Relaxed structures from a DFT study of Au on Si's site at the 30° Shockley partial in Si (Fd-3m)

They can include metastable forms and reference structures, such as a clean host or a free molecule. Learned potentials proposed many of the starting structures, and made any amorphous part.

The defect in the dipole's cell (AuSi575, net moment 1 μB), relaxed in r2SCAN:
576
Lattice="20.5541 -18.8822 0.9265 19.5229 18.8822 -0.7957 0 0 15.3992" pbc="T T T"
Si 11.99 9.032 -0.329
Si 27.568 9.823 -0.256
Si 16.5 5.89 -0.157
Si 25.386 6.668 -0.164
Si 25.364 9.018 -0.18
Si 14.229 9.817 -0.215
Si 14.252 12.188 -0.205
Si 16.552 3.533 -0.087
Si 23.233 3.528 -0.063
Si 23.176 5.881 -0.12
Si 18.726 6.667 -0.125
Si 18.706 9.024 -0.145
Si 20.93 9.806 -0.136
Si 20.937 12.163 -0.112
Si 23.157 12.949 -0.134
Si 16.496 12.958 -0.129
Si 16.549 15.319 -0.059
Si 23.191 15.305 -0.07
Si 21.024 2.74 -0.044
Si 18.794 16.106 -0.029
Si 12.38 -0.41 0.14
Si 18.919 -0.398 0.083
Si 14.553 0.389 0.067
Si 21.126 0.386 0.066
Si 25.766 -2.75 0.249
Si 12.422 -2.778 0.267
Si 10.288 -6.034 0.44
Si 10.284 -3.725 0.437
Si 30.294 -3.471 0.399
Si 30.307 -5.855 0.481
Si 8.048 -6.727 0.558
Si 32.548 -2.71 0.641
Si 5.875 -2.772 0.67
Si 5.95 -0.392 0.846
Si 3.785 0.409 0.937
Si 39.538 -0.409 1.07
Si 37.344 0.399 1.111
Si 4.062 2.763 1.161
Si 6.331 3.53 1.24
Au 32.817 -0.399 1.299
Si 6.376 5.895 1.316
Si 33.122 3.595 1.456
Si 33.133 5.937 1.49
Si 8.626 6.649 1.513
Si 28.706 6.712 1.625
Si 28.69 9.052 1.64
Si 10.874 9.848 1.567
Si 9.186 -0.623 1.716
Si 10.95 2.695 1.677
Si 30.929 2.814 1.718
Si 13.136 5.881 1.673
Si 26.511 5.891 1.749
Si 15.354 9.035 1.723
Si 13.174 3.517 1.758
Si 26.559 3.537 1.807
Si 19.845 5.88 1.809
Si 15.366 6.672 1.751
Si 22.062 6.663 1.803
Si 22.039 9.016 1.786
Si 17.588 9.812 1.774
Si 24.255 9.798 1.753
Si 24.254 12.148 1.773
Si 17.602 12.172 1.798
Si 19.833 12.954 1.82
Si 24.492 0.388 1.949
Si 17.682 2.744 1.861
Si 24.359 2.742 1.862
Si 19.9 3.525 1.869
Si 19.88 15.312 1.889
Si 22.108 16.106 1.877
Si 15.6 -0.4 2.041
Si 22.283 -0.402 1.981
Si 28.884 -0.383 1.986
Si 11.247 0.368 2.036
Si 17.805 0.391 2.004
Si 17.961 -16.115 2.099
Si 20.187 -15.319 2.08
Si 20.181 -3.536 2.111
Si 15.727 -2.754 2.128
Si 22.4 -2.754 2.116
Si 20.238 -12.962 2.153
Si 15.82 -12.16 2.209
Si 22.468 -12.179 2.166
Si 15.821 -9.81 2.233
Si 22.486 -9.819 2.196
Si 18.037 -9.026 2.194
Si 24.718 -9.042 2.24
Si 18.016 -6.673 2.18
Si 24.709 -6.679 2.218
Si 13.571 -5.905 2.245
Si 20.234 -5.89 2.168
Si 13.528 -3.552 2.193
Si 26.91 -3.531 2.212
Si 26.942 -5.894 2.292
Si 9.169 -2.883 2.328
Si 29.138 -2.712 2.284
Si 29.199 -9.849 2.395
Si 11.389 -9.065 2.356
Si 11.376 -6.727 2.374
Si 31.441 -6.647 2.443
Si 6.942 -5.957 2.501
Si 6.96 -3.617 2.544
Si 30.946 0.576 2.503
Si 33.677 -5.851 2.612
Si 33.699 -3.453 2.642
Si 7.255 0.366 2.694
Si 35.976 -2.743 2.781
Si 2.713 -0.408 2.855
Si 0.523 0.4 2.905
Si 36.168 -0.377 2.99
Si 7.477 2.707 3.148
Si 34.021 0.554 3.201
Si 34.202 2.873 3.384
Si 32.03 6.716 3.438
Si 9.748 3.434 3.533
Si 9.753 5.826 3.472
Si 11.99 9.036 3.519
Si 29.8 3.711 3.582
Si 29.792 6.021 3.562
Si 11.988 6.653 3.57
Si 14.223 9.837 3.625
Si 27.584 9.809 3.591
Si 14.236 12.217 3.632
Si 14.319 2.736 3.724
Si 27.661 2.764 3.738
Si 16.495 5.885 3.692
Si 23.186 5.88 3.726
Si 18.722 6.665 3.723
Si 25.397 6.672 3.68
Si 18.706 9.023 3.701
Si 25.37 9.022 3.667
Si 20.93 9.807 3.711
Si 20.943 12.165 3.733
Si 23.166 12.95 3.713
Si 16.484 12.972 3.715
Si 21.032 2.74 3.803
Si 16.545 3.526 3.764
Si 23.241 3.526 3.783
Si 16.525 15.335 3.782
Si 23.213 15.308 3.773
Si 18.772 16.112 3.821
Si 18.961 -0.396 3.919
Si 25.537 -0.402 3.922
Si 14.441 0.386 3.947
Si 21.167 0.387 3.901
Si 27.716 0.397 3.869
Si 21.272 -16.115 3.996
Si 23.515 -15.321 4.019
Si 19.059 -2.75 4.026
Si 12.229 -0.428 4.046
Si 16.902 -15.282 4.054
Si 23.574 -12.962 4.094
Si 16.925 -12.934 4.119
Si 19.143 -12.159 4.088
Si 19.149 -9.805 4.116
Si 21.372 -9.028 4.118
Si 21.353 -6.673 4.102
Si 16.904 -5.891 4.106
Si 23.579 -5.897 4.128
Si 16.85 -3.539 4.052
Si 23.53 -3.54 4.063
Si 12.416 -2.774 4.123
Si 25.752 -2.749 4.101
Si 25.817 -12.187 4.158
Si 25.844 -9.819 4.179
Si 14.714 -9.029 4.169
Si 14.693 -6.679 4.158
Si 28.094 -6.656 4.245
Si 12.509 -9.834 4.252
Si 28.084 -9.037 4.293
Si 10.245 -5.915 4.295
Si 30.331 -5.828 4.337
Si 10.225 -3.554 4.299
Si 30.347 -3.436 4.275
Si 8.046 -6.726 4.409
Si 5.916 -2.793 4.51
Si 32.626 -2.684 4.612
Si 6.131 -0.431 4.632
Si 3.923 0.391 4.738
Si 39.455 -0.401 4.928
Si 30.905 0.647 4.901
Si 37.247 0.409 4.983
Si 4.082 2.755 4.999
Si 32.972 -0.361 5.089
Si 6.345 3.519 5.073
Si 6.385 5.888 5.156
Si 33.12 3.669 5.321
Si 30.922 2.912 5.448
Si 33.133 5.992 5.361
Si 8.63 6.647 5.358
Si 10.874 9.846 5.417
Si 10.923 2.68 5.542
Si 13.127 5.87 5.525
Si 28.699 6.723 5.524
Si 28.688 9.059 5.514
Si 13.16 3.502 5.612
Si 26.502 5.899 5.606
Si 15.359 6.668 5.595
Si 22.065 6.662 5.648
Si 15.35 9.035 5.561
Si 22.039 9.015 5.632
Si 17.586 9.81 5.618
Si 24.254 9.795 5.601
Si 24.25 12.144 5.626
Si 17.603 12.172 5.635
Si 17.688 2.744 5.705
Si 24.349 2.744 5.72
Si 19.904 3.526 5.715
Si 26.546 3.546 5.657
Si 19.848 5.88 5.654
Si 19.835 12.954 5.662
Si 19.886 15.313 5.724
Si 22.116 16.107 5.713
Si 15.635 -0.401 5.845
Si 28.952 -0.358 5.76
Si 17.832 0.392 5.824
Si 24.451 0.39 5.842
Si 20.179 -15.319 5.936
Si 22.253 -0.402 5.859
Si 17.948 -16.111 5.963
Si 20.233 -12.96 6.006
Si 22.464 -12.174 6.02
Si 22.486 -9.814 6.046
Si 18.041 -9.019 6.047
Si 18.015 -6.668 6.035
Si 20.233 -5.888 6.021
Si 13.534 -3.556 6.041
Si 20.178 -3.535 5.965
Si 15.732 -2.754 5.969
Si 22.394 -2.754 5.969
Si 11.093 0.348 5.986
Si 15.828 -12.142 6.063
Si 15.825 -9.796 6.088
Si 24.72 -9.035 6.092
Si 24.714 -6.672 6.068
Si 13.576 -5.908 6.088
Si 26.948 -5.882 6.141
Si 26.917 -3.515 6.061
Si 29.151 -2.694 6.133
Si 29.201 -9.852 6.243
Si 11.388 -9.066 6.183
Si 11.379 -6.73 6.176
Si 31.444 -6.652 6.301
Si 9.144 -2.875 6.305
Si 6.937 -5.961 6.355
Si 6.943 -3.623 6.422
Si 33.687 -5.882 6.491
Si 33.721 -3.51 6.555
Si 2.763 -0.405 6.64
Si 7.095 0.393 6.643
Si 35.988 -2.757 6.655
Si 0.564 0.4 6.699
Si 36.156 -0.395 6.923
Si 9.144 -0.622 6.957
Si 7.448 2.723 7.017
Si 33.959 0.432 7.081
Si 34.162 2.794 7.201
Si 9.745 5.829 7.325
Si 32.023 6.741 7.306
Si 9.732 3.441 7.388
Si 29.842 3.577 7.437
Si 29.823 5.93 7.42
Si 11.984 6.649 7.42
Si 11.992 9.029 7.367
Si 27.568 9.824 7.445
Si 16.501 5.889 7.536
Si 25.385 6.67 7.534
Si 18.706 9.024 7.547
Si 25.363 9.019 7.52
Si 14.231 9.811 7.477
Si 14.257 12.179 7.486
Si 14.333 2.736 7.57
Si 27.658 2.772 7.583
Si 16.553 3.532 7.609
Si 23.23 3.529 7.636
Si 23.175 5.882 7.579
Si 18.727 6.667 7.57
Si 20.931 9.805 7.559
Si 20.937 12.162 7.581
Si 23.158 12.948 7.562
Si 16.5 12.952 7.564
Si 16.558 15.311 7.632
Si 23.191 15.304 7.624
Si 27.827 0.424 7.682
Si 21.022 2.741 7.656
Si 18.8 16.104 7.667
Si 21.286 -16.117 7.838
Si 12.382 -0.411 7.84
Si 18.919 -0.397 7.782
Si 25.624 -0.395 7.753
Si 14.554 0.389 7.767
Si 21.124 0.387 7.764
Si 16.862 -15.309 7.911
Si 23.527 -15.325 7.858
Si 23.579 -12.966 7.937
Si 19.132 -12.171 7.94
Si 16.842 -3.535 7.905
Si 23.532 -3.536 7.912
Si 19.05 -2.749 7.878
Si 16.91 -12.952 7.973
Si 25.822 -12.195 8.002
Si 19.146 -9.814 7.967
Si 25.844 -9.826 8.026
Si 14.708 -9.026 8.024
Si 21.37 -9.031 7.969
Si 14.683 -6.678 8.013
Si 21.355 -6.674 7.952
Si 16.894 -5.888 7.959
Si 23.581 -5.894 7.977
Si 12.423 -2.779 7.966
Si 25.757 -2.747 7.95
Si 12.49 -9.801 8.114
Si 28.083 -9.043 8.141
Si 28.087 -6.662 8.094
Si 10.289 -6.036 8.141
Si 10.284 -3.727 8.137
Si 30.327 -3.446 8.134
Si 30.322 -5.837 8.19
Si 8.048 -6.726 8.258
Si 5.876 -2.775 8.365
Si 32.599 -2.712 8.493
Si 5.951 -0.394 8.536
Si 3.786 0.409 8.623
Si 39.558 -0.411 8.755
Si 37.373 0.398 8.801
Si 4.062 2.762 8.858
Si 6.331 3.528 8.938
Si 32.821 -0.379 8.993
Si 6.375 5.892 9.014
Si 33.118 3.613 9.167
Si 33.133 5.951 9.201
Si 8.625 6.645 9.211
Si 28.697 6.729 9.339
Si 28.686 9.064 9.349
Si 10.875 9.836 9.266
Si 9.184 -0.624 9.413
Si 10.95 2.693 9.376
Si 30.911 2.876 9.389
Si 13.136 5.877 9.371
Si 15.369 6.663 9.446
Si 15.359 9.023 9.414
Si 13.174 3.515 9.457
Si 26.548 3.547 9.511
Si 19.844 5.882 9.508
Si 26.504 5.9 9.453
Si 22.062 6.664 9.503
Si 22.037 9.017 9.484
Si 17.591 9.804 9.469
Si 24.254 9.799 9.453
Si 24.252 12.148 9.472
Si 17.61 12.162 9.49
Si 19.838 12.949 9.516
Si 17.682 2.746 9.56
Si 24.351 2.746 9.565
Si 19.901 3.527 9.57
Si 19.889 15.306 9.584
Si 22.114 16.104 9.574
Si 15.601 -0.398 9.742
Si 22.272 -0.401 9.686
Si 28.835 -0.376 9.671
Si 11.245 0.367 9.735
Si 17.807 0.393 9.705
Si 24.474 0.391 9.658
Si 17.967 -16.116 9.8
Si 20.19 -15.319 9.779
Si 20.177 -3.535 9.811
Si 15.727 -2.752 9.829
Si 22.393 -2.754 9.816
Si 20.24 -12.962 9.853
Si 15.822 -12.155 9.915
Si 22.469 -12.179 9.866
Si 15.822 -9.806 9.937
Si 22.486 -9.82 9.895
Si 18.038 -9.025 9.895
Si 24.718 -9.042 9.94
Si 18.015 -6.672 9.881
Si 24.707 -6.68 9.917
Si 13.571 -5.903 9.948
Si 20.232 -5.89 9.868
Si 13.528 -3.55 9.894
Si 26.9 -3.529 9.913
Si 26.938 -5.893 9.992
Si 9.168 -2.883 10.027
Si 29.124 -2.708 9.991
Si 30.899 0.612 9.985
Si 29.2 -9.855 10.093
Si 11.387 -9.059 10.069
Si 11.375 -6.722 10.081
Si 31.45 -6.664 10.145
Si 6.941 -5.958 10.202
Si 6.959 -3.618 10.243
Si 33.701 -5.913 10.33
Si 33.748 -3.549 10.389
Si 7.25 0.364 10.39
Si 36.016 -2.781 10.491
Si 2.733 -0.41 10.545
Si 0.55 0.397 10.59
Si 36.3 -0.427 10.712
Si 34.137 0.371 10.826
Si 7.475 2.704 10.847
Si 34.203 2.751 11.033
Si 9.746 3.43 11.232
Si 9.751 5.821 11.171
Si 32.033 6.705 11.152
Si 11.992 9.024 11.218
Si 29.799 3.71 11.282
Si 29.791 6.02 11.268
Si 11.987 6.644 11.269
Si 14.234 9.798 11.326
Si 27.581 9.812 11.301
Si 14.26 12.161 11.334
Si 14.319 2.737 11.425
Si 27.658 2.768 11.435
Si 16.495 5.885 11.393
Si 23.184 5.882 11.429
Si 18.722 6.665 11.424
Si 25.394 6.675 11.385
Si 18.705 9.023 11.402
Si 25.367 9.025 11.371
Si 20.93 9.806 11.412
Si 20.943 12.164 11.435
Si 16.499 12.941 11.417
Si 23.166 12.95 11.413
Si 21.031 2.742 11.506
Si 16.545 3.527 11.464
Si 23.239 3.528 11.488
Si 16.554 15.298 11.487
Si 23.213 15.308 11.474
Si 18.793 16.099 11.521
Si 18.96 -0.395 11.623
Si 25.533 -0.4 11.626
Si 14.441 0.387 11.648
Si 21.166 0.389 11.609
Si 27.707 0.401 11.568
Si 21.277 -16.117 11.694
Si 23.518 -15.323 11.718
Si 19.058 -2.749 11.727
Si 12.227 -0.427 11.746
Si 16.884 -15.319 11.751
Si 16.917 -12.962 11.818
Si 23.575 -12.964 11.793
Si 19.135 -12.174 11.787
Si 19.144 -9.817 11.816
Si 21.368 -9.035 11.817
Si 21.349 -6.678 11.801
Si 16.903 -5.892 11.807
Si 23.574 -5.9 11.827
Si 16.85 -3.539 11.753
Si 23.521 -3.543 11.761
Si 12.415 -2.773 11.824
Si 25.739 -2.749 11.799
Si 25.817 -12.19 11.857
Si 25.842 -9.823 11.878
Si 14.713 -9.03 11.872
Si 14.693 -6.68 11.86
Si 28.09 -6.665 11.941
Si 12.511 -9.841 11.961
Si 28.082 -9.045 11.99
Si 10.242 -5.91 11.999
Si 30.328 -5.848 12.031
Si 10.223 -3.55 12.001
Si 30.342 -3.461 11.967
Si 8.044 -6.724 12.113
Si 5.916 -2.793 12.211
Si 32.631 -2.75 12.301
Si 6.13 -0.43 12.334
Si 3.922 0.39 12.441
Si 30.965 0.591 12.445
Si 39.527 -0.416 12.628
Si 33.023 -0.435 12.722
Si 37.349 0.391 12.67
Si 4.081 2.753 12.7
Si 6.344 3.517 12.773
Si 6.383 5.885 12.856
Si 33.148 3.572 12.998
Si 30.941 2.844 13.11
Si 33.146 5.922 13.051
Si 8.629 6.642 13.057
Si 10.872 9.835 13.115
Si 10.922 2.68 13.242
Si 13.126 5.87 13.227
Si 28.705 6.71 13.234
Si 28.691 9.05 13.219
Si 13.159 3.501 13.312
Si 26.504 5.896 13.308
Si 15.36 6.662 13.302
Si 15.354 9.027 13.272
Si 22.037 9.016 13.335
Si 17.588 9.805 13.324
Si 24.252 9.797 13.304
Si 24.248 12.146 13.329
Si 17.608 12.165 13.346
Si 29.004 -0.365 13.415
Si 17.686 2.746 13.408
Si 24.354 2.743 13.423
Si 19.903 3.527 13.417
Si 26.553 3.544 13.361
Si 19.846 5.882 13.356
Si 22.063 6.663 13.351
Si 19.839 12.95 13.367
Si 19.892 15.308 13.433
Si 22.12 16.107 13.418
Si 15.633 -0.4 13.546
Si 17.83 0.393 13.526
Si 20.182 -15.321 13.635
Si 22.261 -0.402 13.564
Si 24.463 0.389 13.552
Si 17.957 -16.124 13.657
Si 20.234 -12.964 13.705
Si 22.464 -12.176 13.719
Si 22.484 -9.817 13.745
Si 18.037 -9.028 13.746
Si 18.014 -6.675 13.735
Si 20.231 -5.892 13.721
Si 13.534 -3.555 13.741
Si 20.177 -3.537 13.665
Si 26.906 -3.52 13.75
Si 15.731 -2.754 13.67
Si 22.394 -2.755 13.671
Si 11.09 0.349 13.686
Si 15.825 -12.163 13.759
Si 15.822 -9.812 13.786
Si 24.718 -9.038 13.79
Si 24.711 -6.676 13.765
Si 13.575 -5.908 13.788
Si 26.944 -5.887 13.836
Si 29.137 -2.706 13.81
Si 29.199 -9.858 13.942
Si 11.388 -9.067 13.884
Si 11.378 -6.73 13.876
Si 31.441 -6.666 13.996
Si 9.142 -2.872 14.007
Si 6.934 -5.957 14.058
Si 6.941 -3.62 14.124
Si 33.697 -5.933 14.171
Si 33.735 -3.578 14.224
Si 36.001 -2.788 14.339
Si 7.091 0.394 14.348
Si 2.772 -0.406 14.354
Si 0.576 0.395 14.419
Si 36.243 -0.429 14.569
Si 9.142 -0.62 14.661
Si 34.048 0.29 14.726
Si 7.447 2.724 14.718
Si 34.16 2.691 14.908
Si 9.745 5.831 15.026
Si 32.032 6.712 14.986
Si 9.732 3.442 15.089
Si 29.878 3.511 15.133
Si 29.842 5.882 15.114
Si 11.983 6.651 15.122
Si 14.332 2.737 15.271
Si 27.676 2.759 15.279
Si 27.894 0.415 15.372
Si 21.286 -16.119 15.539
Si 25.667 -0.397 15.451
Si 16.848 -15.341 15.604
Si 23.526 -15.327 15.56
Si 23.578 -12.968 15.637
Si 19.126 -12.182 15.639
Si 16.842 -3.537 15.604
Si 23.537 -3.536 15.611
Si 19.05 -2.751 15.578
Si 16.903 -12.976 15.67
Si 25.82 -12.199 15.701
Si 19.143 -9.822 15.666
Si 25.84 -9.831 15.725
Si 14.707 -9.034 15.719
Si 21.368 -9.035 15.668
Si 14.682 -6.683 15.71
Si 21.355 -6.677 15.651
Si 16.893 -5.892 15.657
Si 23.583 -5.895 15.676
Si 12.494 -9.822 15.802
Si 28.077 -9.052 15.839
Si 28.076 -6.675 15.79
